Relaxed structures: PbZrO3/LaYO3 on LaYO3(001)

Each layer is strained to the substrate's lattice, and an alloy is one ordered cell. In a superlattice, the layers' middles were held while the interfaces relaxed.

Bulk PbZrO3, strained in its (001) plane, started from a⁻a⁻c⁺ tilts (PbZrO3), relaxed in r2SCAN:
{"group": "Pnma", "cell": {"a": 6.0, "b": 8.103, "c": 6.0}, "sites": [["O", "4c", 0.0067, 0.75, 0.928], ["O", "8d", 0.2449, 0.0453, 0.7445], ["Pb", "4c", 0.0132, 0.25, 0.5259], ["Zr", "4a", 0, 0, 0]]}

Bulk PbZrO3, strained in its (001) plane, started from a⁻a⁻c⁻ tilts (PbZrO3), relaxed in r2SCAN:
{"group": "Imma", "cell": {"a": 6.0, "b": 8.094, "c": 6.0}, "sites": [["O", "4e", 0, 0.25, 0.9265], ["O", "8g", 0.25, 0.0462, 0.25], ["Pb", "4e", 0, 0.25, 0.4735], ["Zr", "4a", 0, 0, 0]]}

A superlattice of the two layers (11 La, 72 O, 13 Pb, 11 Y and 13 Zr atoms), relaxed in r2SCAN:
120
Lattice="6 0 0 0 6 0 0 0 49.7239" pbc="T T T"
Zr 2.956 2.977 0.123
Y 0.023 5.933 0.094
O 4.221 1.389 0.629
O 4.637 4.26 0.672
La 5.916 2.712 2.129
O 2.306 3.278 2.127
La 3.035 5.741 2.129
O 0.719 0.318 2.188
O 4.165 1.152 3.679
O 4.875 4.122 3.723
Y 3.024 2.994 4.281
Y 5.983 5.994 4.287
O 1.173 1.84 4.844
O 1.863 4.853 4.804
La 2.916 0.268 6.386
O 3.782 2.64 6.39
La 0.078 3.263 6.381
O 5.218 5.643 6.397
O 1.162 1.844 7.923
O 1.838 4.844 7.923
Y 0 0 8.505
Y 3 3 8.505
O 4.162 1.156 9.086
O 4.838 4.156 9.086
O 0.775 0.351 10.631
La 5.922 2.732 10.631
O 2.225 3.351 10.631
La 3.078 5.732 10.631
O 4.162 1.156 12.175
O 4.838 4.156 12.175
Y 0 0 12.757
Y 3 3 12.757
O 1.162 1.844 13.339
O 1.838 4.844 13.339
La 2.922 0.268 14.883
O 3.775 2.649 14.883
La 0.078 3.268 14.883
O 5.225 5.649 14.883
O 1.161 1.836 16.406
O 1.823 4.836 16.418
Y 5.992 0.008 17.003
Y 2.989 2.993 17.002
O 4.144 1.149 17.559
O 4.802 4.182 17.627
O 0.774 0.354 19.117
O 2.205 3.351 19.117
La 3.076 5.707 19.105
La 5.895 2.751 19.179
O 4.161 1.199 20.6
O 4.766 4.199 20.736
Y 5.987 0.038 21.206
Y 2.932 2.944 21.223
O 0.947 2.009 21.663
O 1.766 4.811 21.77
La 0.024 3.311 23.326
Pb 2.904 5.984 23.349
O 3.631 2.983 23.393
O 5.496 5.738 23.414
O 1.303 1.678 24.968
O 1.604 4.572 24.987
Zr 3.024 3.06 25.341
Zr 5.98 0.135 25.357
O 4.36 1.346 25.678
O 4.668 4.304 25.667
O 2.693 2.775 27.41
Pb 5.923 3.377 27.429
O 0.331 5.784 27.403
Pb 3.093 0.37 27.468
O 4.432 1.384 29.174
O 4.575 4.395 29.165
Zr 5.998 0.094 29.449
Zr 3.018 3.099 29.448
O 1.546 1.416 29.728
O 1.473 4.426 29.735
Pb 2.875 0.329 31.467
O 3.371 2.801 31.472
Pb 0.14 3.33 31.467
O 5.634 5.801 31.47
O 1.467 1.531 33.15
O 1.533 4.531 33.15
Zr 0 0 33.517
Zr 3 3 33.517
O 4.467 1.469 33.884
O 4.533 4.469 33.884
Pb 3.155 0.079 35.543
O 2.568 2.96 35.543
Pb 5.845 3.079 35.543
O 0.432 5.96 35.543
O 4.467 1.469 37.202
O 4.533 4.469 37.202
Zr 0 0 37.569
Zr 3 3 37.569
O 1.467 1.531 37.936
O 1.533 4.531 37.936
O 5.568 0.04 39.595
Pb 0.155 2.921 39.595
O 3.432 3.04 39.595
Pb 2.845 5.921 39.595
O 1.497 1.553 41.264
O 1.505 4.552 41.268
Zr 3.032 2.939 41.598
Zr 5.97 5.938 41.595
O 4.583 1.616 41.905
O 4.418 4.617 41.904
O 0.337 0.237 43.644
Pb 5.932 2.626 43.665
O 2.683 3.233 43.658
Pb 3.067 5.627 43.672
O 4.562 1.622 45.392
O 4.444 4.612 45.434
Zr 3.013 2.912 45.692
Zr 0.006 5.906 45.675
O 1.444 1.636 45.922
O 1.581 4.63 45.94
Pb 0.067 2.64 47.639
O 5.68 0.311 47.664
Pb 2.957 5.653 47.653
O 3.309 3.216 47.765
O 1.188 1.955 49.589
O 1.95 4.875 49.607
